Relaxed structures: LaPd4Ga

In LaPd4Ga, one Ga atom in 6 was replaced by Zn, In or Pb. All runs used one cell of 36 atoms, in which the atoms and the lattice relaxed.

LaPd4Ga (Cmmm), relaxed in PBEsol:
{"group": "Cmmm", "cell": {"a": 5.539, "b": 8.698, "c": 4.405}, "sites": [["Ga", "2c", 0, 0.5, 0.5], ["La", "2a", 0, 0, 0], ["Pd", "4f", 0.25, 0.25, 0.5], ["Pd", "4i", 0, 0.3389, 0]]}

LaPd4Ga (Cmmm), relaxed in HSE06:
{"group": "Cmmm", "cell": {"a": 5.63, "b": 8.713, "c": 4.457}, "sites": [["Ga", "2c", 0, 0.5, 0.5], ["La", "2a", 0, 0, 0], ["Pd", "4f", 0.25, 0.25, 0.5], ["Pd", "4i", 0, 0.3399, 0]]}

LaPd4Ga (Cmmm), relaxed in HSEsol:
{"group": "Cmmm", "cell": {"a": 5.562, "b": 8.634, "c": 4.407}, "sites": [["Ga", "2c", 0, 0.5, 0.5], ["La", "2a", 0, 0, 0], ["Pd", "4f", 0.25, 0.25, 0.5], ["Pd", "4i", 0, 0.3396, 0]]}

Zn substituting for Ga in LaPd4Ga (Cmmm), 1 in 6, relaxed in r2SCAN:
{"group": "Cmmm", "cell": {"a": 8.741, "b": 16.812, "c": 8.888}, "sites": [["Ga", "2b", 0, 0.5, 0], ["Ga", "4i", 0, 0.1669, 0], ["Ga", "4j", 0, 0.1679, 0.5], ["La", "4k", 0, 0, 0.2505], ["La", "8n", 0, 0.3343, 0.2507], ["Pd", "4e", 0.25, 0.25, 0], ["Pd", "4f", 0.25, 0.25, 0.5], ["Pd", "8o", 0.1614, 0.5, 0.2508], ["Pd", "8p", 0.2495, 0.4165, 0], ["Pd", "8q", 0.245, 0.0824, 0.5], ["Pd", "16r", 0.1604, 0.167, 0.2498], ["Zn", "2c", 0, 0.5, 0.5]]}

Zn substituting for Ga in LaPd4Ga (Cmmm), 1 in 6, relaxed in PBEsol:
{"group": "Cmmm", "cell": {"a": 8.696, "b": 16.6, "c": 8.819}, "sites": [["Ga", "2d", 0, 0, 0.5], ["Ga", "4i", 0, 0.3323, 0], ["Ga", "4j", 0, 0.3331, 0.5], ["La", "4l", 0, 0.5, 0.2496], ["La", "8n", 0, 0.1657, 0.2489], ["Pd", "4e", 0.25, 0.25, 0], ["Pd", "4f", 0.25, 0.25, 0.5], ["Pd", "8o", 0.162, 0, 0.2494], ["Pd", "8p", 0.2455, 0.4175, 0], ["Pd", "8q", 0.2497, 0.0834, 0.5], ["Pd", "16r", 0.161, 0.333, 0.2502], ["Zn", "2a", 0, 0, 0]]}

Zn substituting for Ga in LaPd4Ga (Cmmm), 1 in 6, relaxed in HSE06:
{"group": "Cmmm", "cell": {"a": 8.713, "b": 16.878, "c": 8.922}, "sites": [["Ga", "2b", 0, 0.5, 0], ["Ga", "4i", 0, 0.1669, 0], ["Ga", "4j", 0, 0.1681, 0.5], ["La", "4k", 0, 0, 0.2513], ["La", "8n", 0, 0.3344, 0.2506], ["Pd", "4e", 0.25, 0.25, 0], ["Pd", "4f", 0.25, 0.25, 0.5], ["Pd", "8o", 0.1615, 0.5, 0.2505], ["Pd", "8p", 0.2494, 0.4165, 0], ["Pd", "8q", 0.2435, 0.0823, 0.5], ["Pd", "16r", 0.16, 0.1671, 0.2497], ["Zn", "2c", 0, 0.5, 0.5]]}

Zn substituting for Ga in LaPd4Ga (Cmmm), 1 in 6, relaxed in HSEsol:
{"group": "Cmmm", "cell": {"a": 8.634, "b": 16.674, "c": 8.822}, "sites": [["Ga", "2b", 0, 0.5, 0], ["Ga", "4i", 0, 0.167, 0], ["Ga", "4j", 0, 0.168, 0.5], ["La", "4k", 0, 0, 0.2509], ["La", "8n", 0, 0.3344, 0.2508], ["Pd", "4e", 0.25, 0.25, 0], ["Pd", "4f", 0.25, 0.25, 0.5], ["Pd", "8o", 0.1616, 0.5, 0.2506], ["Pd", "8p", 0.2495, 0.4165, 0], ["Pd", "8q", 0.2441, 0.0824, 0.5], ["Pd", "16r", 0.1603, 0.1671, 0.2497], ["Zn", "2c", 0, 0.5, 0.5]]}

In substituting for Ga in LaPd4Ga (Cmmm), 1 in 6, relaxed in r2SCAN:
{"group": "Cmmm", "cell": {"a": 8.799, "b": 16.82, "c": 8.931}, "sites": [["Ga", "2d", 0, 0, 0.5], ["Ga", "4i", 0, 0.3296, 0], ["Ga", "4j", 0, "1/3", 0.5], ["In", "2a", 0, 0, 0], ["La", "4l", 0, 0.5, 0.2488], ["La", "8n", 0, 0.1672, 0.2541], ["Pd", "4e", 0.25, 0.25, 0], ["Pd", "4f", 0.25, 0.25, 0.5], ["Pd", "8o", 0.1647, 0, 0.2537], ["Pd", "8p", 0.236, 0.4171, 0], ["Pd", "8q", 0.2488, 0.4162, 0.5], ["Pd", "16r", 0.1602, 0.3324, 0.2507]]}

In substituting for Ga in LaPd4Ga (Cmmm), 1 in 6, relaxed in PBEsol:
{"group": "Cmmm", "cell": {"a": 8.754, "b": 16.609, "c": 8.859}, "sites": [["Ga", "2b", 0, 0.5, 0], ["Ga", "4i", 0, 0.1667, 0], ["Ga", "4j", 0, 0.1705, 0.5], ["In", "2c", 0, 0.5, 0.5], ["La", "4k", 0, 0, 0.2511], ["La", "8n", 0, 0.3329, 0.2459], ["Pd", "4e", 0.25, 0.25, 0], ["Pd", "4f", 0.25, 0.25, 0.5], ["Pd", "8o", 0.1656, 0.5, 0.2466], ["Pd", "8p", 0.2489, 0.0838, 0], ["Pd", "8q", 0.2362, 0.0829, 0.5], ["Pd", "16r", 0.1608, 0.1676, 0.2493]]}

In substituting for Ga in LaPd4Ga (Cmmm), 1 in 6, relaxed in HSE06:
{"group": "Cmmm", "cell": {"a": 8.766, "b": 16.886, "c": 8.965}, "sites": [["Ga", "2b", 0, 0.5, 0], ["Ga", "4i", 0, 0.1668, 0], ["Ga", "4j", 0, 0.1704, 0.5], ["In", "2c", 0, 0.5, 0.5], ["La", "4k", 0, 0, 0.2516], ["La", "8n", 0, 0.3329, 0.2458], ["Pd", "4e", 0.25, 0.25, 0], ["Pd", "4f", 0.25, 0.25, 0.5], ["Pd", "8o", 0.1639, 0.5, 0.2463], ["Pd", "8p", 0.2481, 0.0837, 0], ["Pd", "8q", 0.235, 0.0828, 0.5], ["Pd", "16r", 0.1599, 0.1677, 0.2492]]}

In substituting for Ga in LaPd4Ga (Cmmm), 1 in 6, relaxed in HSEsol:
{"group": "Cmmm", "cell": {"a": 8.689, "b": 16.682, "c": 8.861}, "sites": [["Ga", "2b", 0, 0.5, 0], ["Ga", "4i", 0, 0.1668, 0], ["Ga", "4j", 0, 0.1704, 0.5], ["In", "2c", 0, 0.5, 0.5], ["La", "4k", 0, 0, 0.2514], ["La", "8n", 0, 0.3329, 0.246], ["Pd", "4e", 0.25, 0.25, 0], ["Pd", "4f", 0.25, 0.25, 0.5], ["Pd", "8o", 0.1643, 0.5, 0.2464], ["Pd", "8p", 0.2483, 0.0837, 0], ["Pd", "8q", 0.2354, 0.0828, 0.5], ["Pd", "16r", 0.1601, 0.1676, 0.2493]]}

Pb substituting for Ga in LaPd4Ga (Cmmm), 1 in 6, relaxed in r2SCAN:
{"group": "Cmmm", "cell": {"a": 8.828, "b": 16.814, "c": 8.954}, "sites": [["Ga", "2b", 0, 0.5, 0], ["Ga", "4i", 0, 0.167, 0], ["Ga", "4j", 0, 0.1707, 0.5], ["La", "4k", 0, 0, 0.252], ["La", "8n", 0, 0.3324, 0.2458], ["Pb", "2c", 0, 0.5, 0.5], ["Pd", "4e", 0.25, 0.25, 0], ["Pd", "4f", 0.25, 0.25, 0.5], ["Pd", "8o", 0.1658, 0.5, 0.2435], ["Pd", "8p", 0.2467, 0.0838, 0], ["Pd", "8q", 0.2323, 0.0835, 0.5], ["Pd", "16r", 0.1603, 0.1681, 0.2487]]}

Pb substituting for Ga in LaPd4Ga (Cmmm), 1 in 6, relaxed in PBEsol:
{"group": "Cmmm", "cell": {"a": 8.78, "b": 16.606, "c": 8.882}, "sites": [["Ga", "2d", 0, 0, 0.5], ["Ga", "4i", 0, 0.329, 0], ["Ga", "4j", 0, 0.3331, 0.5], ["La", "4l", 0, 0.5, 0.2485], ["La", "8n", 0, 0.1675, 0.2549], ["Pb", "2a", 0, 0, 0], ["Pd", "4e", 0.25, 0.25, 0], ["Pd", "4f", 0.25, 0.25, 0.5], ["Pd", "8o", 0.1667, 0, 0.2558], ["Pd", "8p", 0.2326, 0.4166, 0], ["Pd", "8q", 0.2473, 0.4162, 0.5], ["Pd", "16r", 0.1609, 0.332, 0.2512]]}

Pb substituting for Ga in LaPd4Ga (Cmmm), 1 in 6, relaxed in HSE06:
{"group": "Cmmm", "cell": {"a": 8.795, "b": 16.876, "c": 8.984}, "sites": [["Ga", "2d", 0, 0, 0.5], ["Ga", "4i", 0, 0.3296, 0], ["Ga", "4j", 0, 0.3329, 0.5], ["La", "4l", 0, 0.5, 0.248], ["La", "8n", 0, 0.1675, 0.2541], ["Pb", "2a", 0, 0, 0], ["Pd", "4e", 0.25, 0.25, 0], ["Pd", "4f", 0.25, 0.25, 0.5], ["Pd", "8o", 0.1644, 0, 0.2563], ["Pd", "8p", 0.2325, 0.4166, 0], ["Pd", "8q", 0.2459, 0.4164, 0.5], ["Pd", "16r", 0.1599, 0.3318, 0.2513]]}

Pb substituting for Ga in LaPd4Ga (Cmmm), 1 in 6, relaxed in HSEsol:
{"group": "Cmmm", "cell": {"a": 8.716, "b": 16.672, "c": 8.882}, "sites": [["Ga", "2b", 0, 0.5, 0], ["Ga", "4i", 0, 0.1671, 0], ["Ga", "4j", 0, 0.1705, 0.5], ["La", "4k", 0, 0, 0.2518], ["La", "8n", 0, 0.3325, 0.2458], ["Pb", "2c", 0, 0.5, 0.5], ["Pd", "4e", 0.25, 0.25, 0], ["Pd", "4f", 0.25, 0.25, 0.5], ["Pd", "8o", 0.1649, 0.5, 0.2439], ["Pd", "8p", 0.2461, 0.0836, 0], ["Pd", "8q", 0.2327, 0.0834, 0.5], ["Pd", "16r", 0.1601, 0.1681, 0.2488]]}
